Relaxed point defects in CuZn2GaTe4 (I-4)

Each is one defect in a periodic cell, named by the atoms that it adds and removes. Nearby atoms may have rearranged, and its site needn't be the most stable one. Unless it was free, the lattice is the bulk crystal's, which may come from another functional.

Cu in place of one Te atom (Cu7Ga6Te23Zn12, charge -2, atomic moments summing to 0.6 μB), relaxed in r2SCAN:
48
Lattice="3.0344 -9.1032 -6.0682 3.0344 9.1032 -6.0682 9.1032 -3.0344 6.0682" pbc="T T T"
Zn 6.149 -2.972 -9.057
Ga 8.879 0.238 -9.065
Te 4.506 -4.529 -7.615
Te 4.559 1.559 -7.462
Te 7.698 -1.612 -7.409
Zn 5.057 -6.937 -6.443
Zn 6.107 -0.055 -6.039
Zn 12.158 0.002 -6.008
Cu 3.068 3.074 -6.019
Cu 9.059 -3.198 -5.903
Te 7.426 -4.714 -4.619
Te 13.924 -4.289 -4.625
Te 4.54 -1.594 -4.586
Te 10.611 -1.605 -4.552
Te 7.646 1.558 -4.572
Te 4.583 4.56 -4.574
Cu 4.342 -7.851 -4.396
Zn 3.224 -6.238 -3.065
Zn 3.101 -0.002 -3.062
Zn 9.036 -6.026 -3.032
Ga 6.129 -3.103 -3.047
Ga 12.237 -3.003 -3.001
Zn 9.14 0.006 -3.014
Ga 6.079 3.021 -2.991
Te 10.589 -10.565 -1.602
Te 10.704 -4.58 -1.505
Te 1.51 -1.478 -1.51
Te 7.551 -1.47 -1.486
Te 4.524 1.532 -1.46
Te 10.709 1.527 -1.474
Te 7.584 4.622 -1.471
Te 7.609 -7.572 -1.405
Te 4.613 -4.575 -1.448
Cu 0.245 0.382 -0.252
Cu 6.115 -6.057 0.015
Cu 12.134 -6.118 -0.007
Zn 3.122 -2.968 0.017
Zn 9.138 -3.01 -0.043
Cu 6.056 0.042 -0.018
Zn 9.252 3.193 0.005
Te 7.569 1.626 1.381
Te 10.723 -7.62 1.532
Te 7.597 -4.556 1.472
Te 10.641 -1.452 1.479
Te 4.548 -1.376 1.515
Zn 6.021 -2.986 2.944
Ga 9.04 0.111 2.938
Ga 9.168 -6.074 2.991

Cu in place of one Ga atom (Cu7Ga5Te24Zn12, charge -2), relaxed in r2SCAN:
48
Lattice="3.0344 -9.1032 -6.0682 3.0344 9.1032 -6.0682 9.1032 -3.0344 6.0682" pbc="T T T"
Cu 6.066 0 -12.131
Zn 6.129 -3.083 -9.175
Ga 9.114 -0.029 -9.1
Zn 6.068 3.028 -9.076
Te 7.627 -1.566 -7.554
Te 4.537 -4.518 -7.543
Te 4.513 1.545 -7.513
Zn 6.104 -6.147 -6.116
Cu 3.044 -3.027 -6.069
Cu 9.143 -3.045 -6.079
Cu 9.092 2.995 -6.057
Cu 3.033 3.081 -6.06
Zn 6.153 0.028 -6.038
Zn 5.979 6.037 -6.012
Te 4.522 -7.623 -4.568
Te 7.604 -4.519 -4.607
Te 13.684 -4.525 -4.581
Te 4.532 -1.536 -4.592
Te 10.601 -1.548 -4.579
Te 7.573 1.594 -4.561
Te 4.557 4.459 -4.554
Zn 9.113 -6.078 -3.064
Zn 9.059 0.058 -3.102
Ga 6.06 -3.044 -3.033
Ga 12.166 -3.018 -3.039
Zn 3.077 0.036 -2.971
Cu 6.072 3.025 -3.035
Ga 12.109 3.039 -3.025
Zn 9.04 6.017 -2.958
Te 10.661 -10.64 -1.488
Te 7.563 -7.557 -1.493
Te 4.578 -4.569 -1.452
Te 10.655 -4.568 -1.487
Te 1.47 -1.488 -1.49
Te 7.544 -1.479 -1.488
Te 4.63 1.523 -1.52
Te 10.629 1.493 -1.487
Te 7.494 4.532 -1.511
Zn 9.066 3.106 -0.051
Zn 9.108 -9.103 -0.002
Zn 9.088 -3.022 0.003
Cu 6.017 0.004 -0.008
Te 10.648 -7.544 1.488
Te 7.54 -4.583 1.477
Te 4.577 -1.509 1.484
Te 10.656 -1.482 1.478
Te 7.57 1.474 1.453
Ga 9.122 0.015 3.032

Cu in place of one Ga atom (Cu7Ga5Te24Zn12, charge -1, atomic moments summing to 0.8 μB), relaxed in r2SCAN:
48
Lattice="3.0344 -9.1032 -6.0682 3.0344 9.1032 -6.0682 9.1032 -3.0344 6.0682" pbc="T T T"
Zn 6.128 -3.087 -9.145
Ga 9.11 -0.016 -9.096
Zn 6.07 3.035 -9.085
Te 7.634 -1.563 -7.55
Te 4.537 -4.524 -7.542
Te 4.51 1.549 -7.53
Zn 6.099 -6.145 -6.097
Cu 3.042 -3.029 -6.074
Cu 9.144 -3.048 -6.079
Cu 15.166 -3.038 -6.063
Cu 9.093 3 -6.068
Zn 6.133 0.026 -6.039
Zn 6.003 6.041 -6.016
Te 4.518 -7.626 -4.571
Te 7.609 -4.523 -4.609
Te 13.695 -4.526 -4.575
Te 10.595 -1.55 -4.581
Te 4.528 -1.541 -4.598
Te 7.57 1.611 -4.581
Te 4.561 4.452 -4.573
Zn 9.108 -6.08 -3.061
Zn 9.057 0.06 -3.086
Ga 6.062 -3.04 -3.042
Ga 12.155 -3.031 -3.028
Zn 3.073 0.022 -2.976
Cu 6.066 3.023 -3.028
Ga 12.12 3.041 -3.027
Zn 9.054 6.029 -2.966
Te 10.662 -10.641 -1.484
Te 7.562 -7.558 -1.487
Te 4.585 -4.567 -1.465
Te 10.647 -4.575 -1.485
Te 1.472 -1.489 -1.48
Te 7.54 -1.473 -1.494
Te 4.623 1.521 -1.526
Te 10.631 1.499 -1.484
Te 7.505 4.536 -1.521
Zn 9.109 -9.103 0.003
Zn 9.086 -3.022 0.01
Cu 6.02 0.001 -0.009
Cu 12.132 0.038 0.005
Zn 9.072 3.105 -0.026
Te 10.649 -7.542 1.484
Te 7.54 -4.584 1.478
Te 4.575 -1.498 1.486
Te 10.653 -1.483 1.48
Te 7.566 1.475 1.453
Ga 9.118 0.012 3.034

Zn in place of one Te atom (Cu6Ga6Te23Zn13, charge -2), relaxed in r2SCAN:
48
Lattice="3.0344 -9.1032 -6.0682 3.0344 9.1032 -6.0682 9.1032 -3.0344 6.0682" pbc="T T T"
Zn 6.004 2.75 -9.166
Zn 6.145 -2.995 -9.017
Te 4.516 -4.5 -7.575
Te 7.69 -1.58 -7.454
Te 4.444 1.514 -7.37
Zn 5.673 -6.546 -6.231
Zn 6.093 -0.083 -6.038
Zn 12.111 0.057 -5.964
Cu 3.009 3.086 -5.962
Cu 9.015 -3.181 -5.942
Zn 4.344 -7.587 -4.553
Te 7.422 -4.739 -4.632
Te 4.523 -1.605 -4.563
Te 7.672 1.525 -4.603
Te 4.573 4.546 -4.551
Te 13.816 -4.389 -4.546
Te 10.588 -1.628 -4.547
Ga 5.861 -8.878 -3.162
Zn 9.016 -6.098 -3.025
Ga 6.048 -3.167 -3.028
Zn 3.079 -0.006 -3.037
Zn 9.128 -0.024 -3.009
Ga 6.142 3.016 -3.038
Ga 12.164 -3.029 -2.949
Te 10.6 -10.544 -1.486
Te 4.524 -4.66 -1.481
Te 10.643 -4.627 -1.485
Te 7.548 -1.544 -1.504
Te 4.647 1.489 -1.526
Te 7.565 -7.593 -1.431
Te 1.534 -1.454 -1.428
Te 10.672 1.524 -1.447
Te 7.572 4.598 -1.441
Cu 12.107 -6.114 0.028
Cu 6.101 -6.048 -0.006
Zn 3.152 -3.021 0.043
Zn 9.115 -3.047 -0.004
Cu 6.099 -0.019 -0.018
Zn 9.177 3.121 0.046
Te 7.563 1.538 1.439
Te 7.544 -4.549 1.505
Te 10.612 -1.472 1.526
Te 4.604 -1.438 1.514
Te 10.633 -7.542 1.592
Zn 6.04 -2.979 3.033
Ga 9.072 0.075 3.03
Ga 9.118 -6.007 3.055
Cu 9.082 -2.929 5.923

Zn in place of one Te atom (Cu6Ga6Te23Zn13, charge -4), relaxed in r2SCAN:
48
Lattice="3.0344 -9.1032 -6.0682 3.0344 9.1032 -6.0682 9.1032 -3.0344 6.0682" pbc="T T T"
Zn 5.779 2.154 -10.203
Zn 6.121 -3.04 -9.133
Te 4.567 -4.459 -7.563
Te 4.547 1.525 -7.632
Te 7.604 -1.594 -7.511
Cu 9.134 -3.042 -6.061
Zn 5.994 -0.056 -6.086
Cu 3.034 -3.057 -6.035
Zn 5.94 -6.067 -5.852
Cu 14.82 -2.75 -5.705
Zn 4.813 -7.905 -4.978
Te 7.643 1.531 -4.693
Te 4.576 4.53 -4.66
Te 13.558 -4.598 -4.568
Te 10.639 -1.555 -4.616
Te 7.621 -4.445 -4.533
Te 4.434 -1.494 -4.47
Ga 5.921 -9.05 -3.246
Zn 9.131 0.009 -3.066
Ga 6.144 3.027 -3.098
Zn 9.026 -6.06 -2.967
Ga 12.086 -3.071 -2.975
Ga 6.011 -3.042 -2.95
Zn 3.05 0.14 -2.803
Te 10.626 -10.657 -1.552
Te 4.403 -4.575 -1.621
Te 7.451 -7.57 -1.527
Te 7.553 -1.453 -1.484
Te 10.644 1.46 -1.508
Te 7.599 4.58 -1.5
Te 10.604 -4.571 -1.404
Te 4.691 1.691 -1.412
Te 1.725 -0.823 -0.752
Zn 9.088 -9.019 -0.124
Cu 5.982 -5.949 -0.134
Zn 9.06 2.918 -0.051
Zn 3.188 -2.915 0.043
Cu 6.061 0.005 0.014
Cu 12.147 -0.036 -0.044
Zn 9.012 -3.029 0.081
Te 10.67 -7.697 1.387
Te 7.611 -4.722 1.444
Te 10.666 -1.48 1.524
Te 7.519 1.489 1.544
Te 4.752 -1.556 1.599
Zn 6.218 -3.176 2.952
Ga 9.133 0.037 3.076
Ga 9.564 -5.858 3.306

Ga in place of one Te atom (Cu6Ga7Te23Zn12, charge +1), loosely relaxed in r2SCAN:
48
Lattice="3.0344 -9.1032 -6.0682 3.0344 9.1032 -6.0682 9.1032 -3.0344 6.0682" pbc="T T T"
Zn 6.169 -2.985 -9.098
Ga 8.888 0.071 -9.044
Zn 5.949 3.144 -8.993
Te 4.489 -4.444 -7.657
Te 4.567 1.503 -7.521
Te 7.658 -1.623 -7.426
Zn 5.844 -6.133 -6.229
Cu 3.096 3.047 -6.061
Cu 9.076 -3.192 -5.973
Zn 6.106 -0.059 -6.01
Zn 12.086 -0.025 -6.025
Cu 9.14 3.018 -6.046
Ga 4.592 -7.73 -4.699
Te 7.482 -4.687 -4.596
Te 13.822 -4.394 -4.581
Te 4.503 -1.583 -4.589
Te 10.566 -1.622 -4.561
Te 7.631 1.546 -4.57
Te 4.571 4.521 -4.581
Ga 6.071 -3.063 -3.056
Zn 3.066 0.032 -3.078
Zn 9.065 -6.138 -3.032
Ga 12.151 -3.036 -3.015
Zn 9.109 -0.009 -3.015
Ga 6.094 3.03 -3.015
Te 10.65 -10.541 -1.544
Te 4.616 -4.608 -1.462
Te 10.638 -4.595 -1.515
Te 1.563 -1.462 -1.467
Te 7.528 -1.495 -1.484
Te 4.575 1.489 -1.473
Te 10.711 1.487 -1.481
Te 7.585 4.584 -1.468
Te 7.541 -7.604 -1.448
Cu 12.112 -6.071 -0.03
Zn 9.107 -3.031 -0.029
Cu 6.068 0.001 -0.001
Zn 9.206 3.096 -0.023
Zn 3.103 -3.01 0.068
Te 10.67 -1.476 1.432
Te 7.59 1.543 1.405
Te 10.652 -7.553 1.453
Te 7.57 -4.56 1.482
Te 4.555 -1.392 1.527
Ga 9.118 0.056 2.939
Zn 6.051 -3.001 3.023
Ga 9.113 -6.033 3.052
Cu 9.082 -2.975 5.897

Ga in place of one Te atom (Cu6Ga7Te23Zn12, charge -2, atomic moments summing to 0.5 μB), relaxed in r2SCAN:
48
Lattice="3.0344 -9.1032 -6.0682 3.0344 9.1032 -6.0682 9.1032 -3.0344 6.0682" pbc="T T T"
Zn 6.095 2.777 -9.269
Zn 6.121 -3.011 -9.062
Te 4.552 -4.496 -7.552
Te 7.672 -1.549 -7.536
Te 4.495 1.537 -7.477
Cu 3.039 -3.046 -6.055
Zn 6.089 -0.062 -6.085
Zn 5.928 -6.27 -6.004
Cu 9.093 -3.063 -6.035
Cu 3.035 3.063 -6.031
Ga 4.393 -7.59 -4.742
Te 7.585 -4.574 -4.612
Te 13.707 -4.49 -4.568
Te 4.533 -1.567 -4.559
Te 10.623 -1.574 -4.582
Te 7.657 1.541 -4.633
Te 4.566 4.533 -4.59
Ga 5.841 -8.887 -3.255
Ga 6.12 3.015 -3.059
Zn 9.055 -6.085 -3.006
Ga 6.083 -3.099 -3.024
Ga 12.157 -3.027 -2.987
Zn 3.074 0.016 -2.993
Zn 9.135 0.001 -3.049
Te 10.639 -10.603 -1.481
Te 7.538 -7.596 -1.497
Te 4.551 -4.638 -1.531
Te 10.653 -4.589 -1.469
Te 7.572 -1.496 -1.497
Te 4.637 1.53 -1.489
Te 10.67 1.516 -1.475
Te 7.574 4.589 -1.48
Te 1.496 -1.445 -1.424
Cu 12.09 -12.097 -0.014
Zn 9.102 -9.034 0.019
Cu 6.102 -6.048 -0.042
Zn 3.129 -3.028 -0.004
Zn 9.114 -3.024 0.009
Cu 6.079 -0.017 -0.012
Zn 9.111 3.051 0.018
Te 10.651 -7.536 1.526
Te 7.556 -4.567 1.479
Te 4.584 -1.463 1.49
Te 10.651 -1.467 1.512
Te 7.556 1.49 1.477
Ga 9.138 -6.023 3.035
Zn 6.06 -2.988 3.006
Ga 9.119 0.047 3.062

Ga in place of one Cu atom (Cu5Ga7Te24Zn12, charge +2), loosely relaxed in r2SCAN:
48
Lattice="3.0344 -9.1032 -6.0682 3.0344 9.1032 -6.0682 9.1032 -3.0344 6.0682" pbc="T T T"
Ga 6.069 0.004 -12.121
Zn 6.145 -3.064 -9.075
Ga 9.142 -0.08 -9.055
Zn 5.992 3.076 -9.065
Te 4.512 -4.49 -7.545
Te 7.612 -1.547 -7.517
Te 4.517 1.549 -7.525
Zn 6.115 -6.019 -6.147
Cu 9.085 -3.049 -6.056
Cu 3.036 3.04 -6.072
Cu 9.09 3.026 -6.083
Zn 6.06 0.001 -6.043
Zn 12.082 0.038 -6
Zn 6.11 6.021 -6.001
Te 4.569 -7.573 -4.551
Te 7.603 -4.525 -4.58
Te 13.632 -4.548 -4.552
Te 4.514 -1.556 -4.585
Te 10.56 -1.556 -4.596
Te 7.616 1.554 -4.6
Te 4.523 4.495 -4.587
Zn 3.079 0.062 -3.074
Ga 12.05 3 -3.077
Zn 9.069 5.988 -3.065
Zn 9.106 -6.07 -3.044
Ga 6.07 -3.029 -3.035
Ga 12.089 -2.948 -2.994
Zn 9.07 -0.004 -3.039
Ga 6.086 3.021 -3.043
Te 10.621 -10.608 -1.511
Te 7.546 -7.558 -1.489
Te 4.579 -4.579 -1.488
Te 10.663 -4.577 -1.499
Te 1.511 -1.523 -1.51
Te 7.542 -1.49 -1.477
Te 4.606 1.49 -1.477
Te 10.647 1.466 -1.484
Te 7.526 4.583 -1.471
Zn 9.061 2.995 -0.074
Cu 12.134 -6.042 -0.006
Zn 9.101 -3.037 -0.034
Cu 6.086 0.006 -0.003
Te 7.546 -4.586 1.441
Te 10.654 -1.491 1.448
Te 10.642 -7.519 1.469
Te 4.61 -1.479 1.477
Te 7.566 1.475 1.481
Ga 9.185 0.036 2.984

Ga in place of one Zn atom (Cu16Ga17Te64Zn31, charge +1), relaxed in r2SCAN:
128
Lattice="0 -12.1377 -12.1364 -12.1377 0 -12.1364 12.1377 0 -12.1364" pbc="T T T"
Te -1.565 -10.58 -31.824
Ga 0.002 -12.136 -30.349
Cu -3.038 -9.097 -30.325
Te -4.538 -10.579 -28.864
Te -1.55 -7.605 -28.864
Te 1.547 -10.579 -28.849
Zn -3.065 -12.099 -27.29
Ga -0.048 -9.078 -27.283
Te 4.587 -10.646 -25.751
Te -1.486 -10.652 -25.732
Te -7.545 -10.648 -25.749
Te -4.586 -7.552 -25.743
Te 1.477 -7.563 -25.749
Te -1.474 -4.578 -25.749
Cu 0.001 -12.136 -24.257
Cu 6.069 -12.136 -24.27
Zn -3.043 -9.096 -24.259
Zn 3.032 -9.108 -24.271
Cu -6.068 -6.067 -24.268
Cu 0 -6.067 -24.268
Te -10.652 -10.652 -22.804
Te -4.577 -10.66 -22.788
Te 1.49 -10.653 -22.787
Te 7.564 -10.652 -22.79
Te -7.555 -7.554 -22.794
Te 4.577 -7.55 -22.794
Te -1.492 -7.545 -22.787
Te -4.581 -4.582 -22.792
Te 1.494 -4.586 -22.788
Te -1.484 -1.483 -22.8
Ga -9.076 -12.092 -21.259
Zn -0.039 -3.066 -21.251
Zn -6.054 -9.095 -21.242
Zn -0.011 -9.107 -21.235
Zn 6.066 -9.104 -21.235
Ga -9.089 -6.067 -21.243
Ga -3.048 -6.07 -21.242
Ga 3.03 -6.081 -21.233
Te -7.611 -10.585 -19.675
Te -1.557 -10.593 -19.675
Te 4.511 -10.589 -19.68
Te -10.58 -7.602 -19.675
Te -4.512 -7.614 -19.673
Te 1.552 -7.622 -19.679
Te 7.628 -7.614 -19.682
Te -7.627 -4.523 -19.674
Te -1.56 -4.535 -19.673
Te 4.51 -4.522 -19.682
Te 1.567 -1.554 -19.688
Te -4.527 -1.55 -19.674
Zn 6.051 -12.136 -18.207
Cu -9.102 -9.101 -18.215
Cu -3.032 -9.104 -18.2
Cu 3.032 -9.106 -18.203
Zn -6.07 -6.068 -18.209
Zn -0.002 -6.086 -18.208
Zn 6.07 -6.068 -18.201
Cu -3.035 -3.034 -18.213
Cu 3.04 -3.038 -18.189
Te -4.517 -10.587 -16.723
Te 1.541 -10.583 -16.728
Te -7.614 -7.628 -16.72
Te -1.545 -7.623 -16.721
Te 4.526 -7.626 -16.728
Te -10.591 -4.514 -16.722
Te -4.522 -4.509 -16.72
Te 1.551 -4.53 -16.729
Te 7.613 -4.511 -16.728
Te -1.545 -1.556 -16.713
Te 4.54 -1.556 -16.727
Te -7.62 -1.549 -16.723
Zn 3.031 -12.126 -15.173
Ga -6.056 -9.106 -15.17
Ga 0 -9.107 -15.172
Ga 6.067 -9.09 -15.159
Zn -9.104 -6.068 -15.172
Zn -3.032 -6.07 -15.171
Zn 3.043 -6.084 -15.164
Zn 9.095 -6.053 -15.164
Ga -6.08 -3.031 -15.17
Ga 6.071 -3.046 -15.16
Zn 3.065 -0.038 -15.153
Zn 9.107 -0.012 -15.173
Ga 0.049 -3.059 -15.146
Te -1.482 -10.651 -13.616
Te -4.588 -7.555 -13.608
Te 1.474 -7.558 -13.613
Te -7.55 -4.581 -13.608
Te -1.477 -4.573 -13.613
Te 4.586 -4.583 -13.608
Te -10.656 -1.486 -13.616
Te -4.587 -1.49 -13.614
Te 1.485 -1.483 -13.596
Te 7.545 -1.489 -13.611
Zn 3.041 -9.095 -12.152
Zn 9.099 -3.041 -12.15
Zn -3.029 -9.105 -12.146
Cu -6.068 -6.068 -12.133
Cu 0.002 -6.069 -12.133
Zn -9.11 -3.032 -12.145
Zn -3.03 -3.028 -12.134
Zn 3.044 -3.04 -12.123
Cu -6.068 0.001 -12.134
Te -1.493 -7.551 -10.654
Te -4.577 -4.585 -10.658
Te 1.493 -4.59 -10.652
Te -7.564 -1.483 -10.655
Te -1.487 -1.482 -10.65
Te 4.578 -1.476 -10.652
Zn 0.039 -9.071 -9.119
Ga -3.029 -6.056 -9.098
Zn -6.064 -3.032 -9.1
Zn 0.013 -3.03 -9.099
Zn 6.055 -3.042 -9.105
Ga -3.03 0.001 -9.097
Ga 3.031 0.001 -9.096
Ga 9.076 -0.042 -9.122
Te -1.552 -4.513 -7.545
Te -4.51 -1.546 -7.544
Te 1.557 -1.543 -7.538
Zn 0.002 -6.05 -6.073
Cu -3.031 -3.031 -6.068
Cu 3.032 -3.032 -6.064
Zn -6.051 0 -6.071
Zn 0 0.001 -6.072
Te -1.54 -1.554 -4.591
Ga 0.001 -3.031 -3.036
Cu 0 0 -0.012

Zn in place of one Cu atom (Cu15Ga16Te64Zn33, charge +1), relaxed in r2SCAN:
128
Lattice="0 -12.1377 -12.1364 -12.1377 0 -12.1364 12.1377 0 -12.1364" pbc="T T T"
Te -1.555 -10.588 -31.8
Cu 3.032 -9.106 -30.338
Te -4.523 -10.59 -28.86
Te 1.541 -10.581 -28.857
Te -1.546 -7.621 -28.859
Zn 3.03 -12.135 -27.304
Ga -0.012 -9.108 -27.302
Ga 6.063 -9.108 -27.303
Zn 3.03 -6.084 -27.306
Te -1.483 -10.653 -25.744
Te -7.535 -10.646 -25.75
Te 4.584 -10.648 -25.747
Te -4.59 -7.559 -25.742
Te 1.474 -7.563 -25.749
Te -1.484 -4.594 -25.745
Zn -3.034 -9.108 -24.275
Zn 3.028 -9.106 -24.278
Cu -0.001 -6.08 -24.271
Cu 6.065 -6.067 -24.27
Zn 9.067 -9.067 -24.24
Zn 3.06 -3.067 -24.241
Te -4.574 -10.661 -22.793
Te 1.486 -10.655 -22.795
Te 7.538 -10.65 -22.795
Te -1.492 -7.553 -22.794
Te 4.573 -7.551 -22.798
Te -7.552 -7.548 -22.788
Te -4.581 -4.585 -22.788
Te 1.491 -4.602 -22.792
Te -1.528 -1.517 -22.752
Te -10.606 -10.612 -22.749
Ga 3.03 -12.13 -21.242
Ga 9.071 -12.092 -21.21
Zn -6.054 -9.107 -21.241
Zn -0.005 -9.108 -21.241
Zn 6.056 -9.09 -21.231
Zn 12.102 -9.068 -21.208
Ga -3.031 -6.072 -21.241
Ga 3.039 -6.082 -21.229
Ga 9.093 -6.057 -21.23
Zn 0.033 -3.067 -21.212
Zn 6.073 -3.046 -21.233
Ga 3.064 -0.043 -21.209
Te -7.626 -10.591 -19.682
Te -1.562 -10.593 -19.683
Te 4.512 -10.592 -19.681
Te -10.582 -7.613 -19.676
Te -4.511 -7.612 -19.678
Te 1.549 -7.618 -19.681
Te 7.621 -7.612 -19.679
Te -7.628 -4.524 -19.679
Te -1.558 -4.523 -19.677
Te 4.509 -4.523 -19.679
Te -4.513 -1.546 -19.683
Te 1.551 -1.549 -19.664
Zn 6.068 -12.131 -18.211
Cu -3.033 -9.103 -18.203
Cu 3.038 -9.1 -18.21
Cu 9.096 -9.097 -18.195
Zn -6.071 -6.07 -18.21
Zn 0.006 -6.066 -18.21
Zn 6.064 -6.068 -18.209
Zn 12.128 -6.07 -18.209
Cu -3.035 -3.032 -18.203
Cu 3.037 -3.039 -18.194
Cu 9.096 -3.039 -18.211
Zn -0.003 -0.001 -18.183
Zn 6.067 -0.007 -18.21
Te -4.53 -10.581 -16.731
Te 1.546 -10.588 -16.739
Te -7.612 -7.626 -16.728
Te -1.544 -7.619 -16.725
Te 4.525 -7.624 -16.725
Te -10.594 -4.519 -16.726
Te -4.528 -4.514 -16.729
Te 1.544 -4.518 -16.722
Te 7.609 -4.515 -16.726
Te -7.609 -1.558 -16.73
Te -1.545 -1.558 -16.719
Te 4.521 -1.548 -16.723
Zn 3.075 -12.103 -15.204
Ga 0.042 -9.071 -15.2
Ga 6.081 -9.096 -15.177
Zn -3.03 -6.055 -15.17
Zn 3.046 -6.062 -15.177
Zn 9.09 -6.078 -15.177
Ga 12.095 -3.066 -15.201
Ga -6.065 -3.033 -15.166
Ga 0.009 -3.032 -15.165
Ga 6.056 -3.042 -15.177
Zn -3.033 -0.005 -15.167
Zn 9.064 -0.034 -15.201
Te -1.529 -10.601 -13.656
Te -10.614 -1.53 -13.658
Te -4.594 -7.55 -13.618
Te 1.481 -7.542 -13.608
Te -7.551 -4.584 -13.617
Te -1.478 -4.575 -13.612
Te 4.588 -4.579 -13.607
Te -4.589 -1.49 -13.609
Te 1.479 -1.485 -13.608
Te 7.532 -1.489 -13.613
Zn 3.071 -9.069 -12.174
Zn 9.072 -3.06 -12.174
Zn 0.002 -12.129 -12.145
Cu -0.003 -6.059 -12.134
Cu 6.071 -6.065 -12.135
Zn -3.031 -3.033 -12.141
Zn 3.031 -3.032 -12.139
Cu -6.06 0 -12.135
Cu -0.001 -0.001 -12.134
Cu 6.055 -0.001 -12.136
Te -1.495 -7.536 -10.654
Te -4.578 -4.585 -10.661
Te 1.491 -4.587 -10.658
Te -7.547 -1.486 -10.66
Te -1.487 -1.485 -10.658
Te 4.571 -1.48 -10.656
Ga 3.03 -6.066 -9.105
Zn 0.004 -3.033 -9.105
Zn 6.055 -3.032 -9.105
Ga -3.032 -0.011 -9.105
Te -1.554 -4.52 -7.545
Te -4.518 -1.547 -7.546
Te 1.558 -1.545 -7.547
Cu 3.031 -3.035 -6.067
Zn -0.002 0.001 -6.095
Te -1.549 -1.55 -4.604

One Cu vacancy (Cu15Ga16Te64Zn32, charge -1), relaxed in r2SCAN:
127
Lattice="0 -12.1377 -12.1364 -12.1377 0 -12.1364 12.1377 0 -12.1364" pbc="T T T"
Te -1.556 -10.596 -31.833
Cu -3.027 -9.111 -30.347
Te -4.525 -10.587 -28.864
Te 1.542 -10.586 -28.868
Te -1.546 -7.621 -28.865
Zn 3.039 -12.129 -27.311
Ga -6.077 -9.119 -27.299
Ga 0 -9.102 -27.313
Te -1.482 -10.648 -25.751
Te 4.598 -10.647 -25.751
Te -4.589 -7.56 -25.755
Te -1.479 -4.568 -25.753
Te -7.566 -10.651 -25.747
Te 1.477 -7.557 -25.749
Zn -3.036 -9.1 -24.272
Zn 3.039 -9.101 -24.284
Cu 0 -6.057 -24.273
Zn -9.14 -9.131 -24.232
Zn -2.993 -3.003 -24.227
Te -10.681 -10.732 -22.848
Te -4.577 -10.659 -22.793
Te 1.493 -10.652 -22.793
Te 7.576 -10.655 -22.794
Te -7.557 -7.552 -22.8
Te 4.578 -7.55 -22.79
Te -1.492 -7.545 -22.792
Te -4.577 -4.585 -22.799
Te 1.488 -4.567 -22.799
Te -1.45 -1.404 -22.847
Ga -9.119 -12.094 -21.26
Zn -12.083 -9.153 -21.282
Ga 3.021 -6.058 -21.252
Zn -0.049 -2.985 -21.282
Ga -3.016 -0.044 -21.26
Zn -6.067 -9.1 -21.239
Zn -0.007 -9.102 -21.236
Zn 6.085 -9.109 -21.245
Ga -9.098 -6.082 -21.238
Ga -3.037 -6.056 -21.237
Zn -6.067 -3.038 -21.238
Te -7.609 -10.593 -19.677
Te -1.553 -10.597 -19.674
Te 4.515 -10.587 -19.679
Te -10.584 -7.624 -19.689
Te -4.51 -7.612 -19.682
Te 1.554 -7.611 -19.683
Te 7.63 -7.611 -19.682
Te -7.626 -4.526 -19.682
Te -1.55 -4.513 -19.689
Te 4.51 -4.526 -19.681
Te -4.526 -1.545 -19.676
Te 1.561 -1.541 -19.696
Zn -6.058 -12.133 -18.205
Cu -9.099 -9.105 -18.211
Cu -3.032 -9.102 -18.199
Cu 3.028 -9.105 -18.2
Zn -6.068 -6.069 -18.212
Zn -0.003 -6.062 -18.216
Zn 6.071 -6.068 -18.213
Cu -9.103 -3.037 -18.199
Cu -3.036 -3.033 -18.21
Cu 3.033 -3.025 -18.21
Zn 0.002 -0.001 -18.233
Te -4.511 -10.59 -16.716
Te 1.543 -10.579 -16.713
Te -7.608 -7.624 -16.727
Te -1.543 -7.61 -16.73
Te 4.532 -7.624 -16.729
Te -10.593 -4.527 -16.728
Te -4.528 -4.514 -16.727
Te 1.55 -4.516 -16.729
Te 7.609 -4.512 -16.727
Te -1.54 -1.553 -16.732
Te -7.624 -1.548 -16.716
Te 4.53 -1.549 -16.726
Ga -6.054 -9.101 -15.175
Ga -0.043 -9.126 -15.151
Zn -9.098 -6.07 -15.173
Zn -3.037 -6.069 -15.173
Zn 3.032 -6.083 -15.169
Zn 9.11 -6.055 -15.168
Ga -6.082 -3.039 -15.174
Ga 0.002 -3.036 -15.177
Ga 6.081 -3.019 -15.16
Zn -3.036 -0.009 -15.175
Zn -2.979 -12.09 -15.129
Ga -12.094 -3.013 -15.147
Zn -9.156 -0.051 -15.129
Te -1.383 -10.707 -13.559
Te -4.583 -7.561 -13.608
Te 1.479 -7.57 -13.619
Te -7.553 -4.578 -13.607
Te -1.475 -4.58 -13.614
Te 4.591 -4.578 -13.618
Te -4.596 -1.49 -13.615
Te 1.484 -1.49 -13.615
Te 7.569 -1.486 -13.609
Te -10.753 -1.431 -13.556
Zn -2.993 -9.15 -12.2
Zn -9.141 -2.988 -12.198
Cu -6.066 -6.069 -12.135
Cu 0.003 -6.08 -12.138
Cu 6.071 -6.068 -12.139
Zn -3.037 -3.036 -12.148
Zn 3.038 -3.037 -12.135
Cu -6.08 0 -12.135
Cu 0.002 0 -12.136
Cu 6.083 0.001 -12.135
Te -1.484 -7.571 -10.664
Te -4.575 -4.587 -10.653
Te 1.494 -4.593 -10.656
Te -7.572 -1.483 -10.657
Te -1.49 -1.485 -10.657
Te 4.58 -1.478 -10.657
Ga -3.017 -6.081 -9.116
Zn -6.081 -3.03 -9.108
Zn 0.011 -3.037 -9.1
Ga -3.034 -0.002 -9.098
Ga 3.037 0.001 -9.097
Te -1.552 -4.526 -7.547
Te -4.512 -1.551 -7.543
Te 1.555 -1.541 -7.538
Zn 0.006 -6.075 -6.08
Cu -3.024 -3.033 -6.063
Zn 6.061 -0.004 -6.067
Zn 0.001 -0.001 -6.044
Te -1.54 -1.559 -4.577
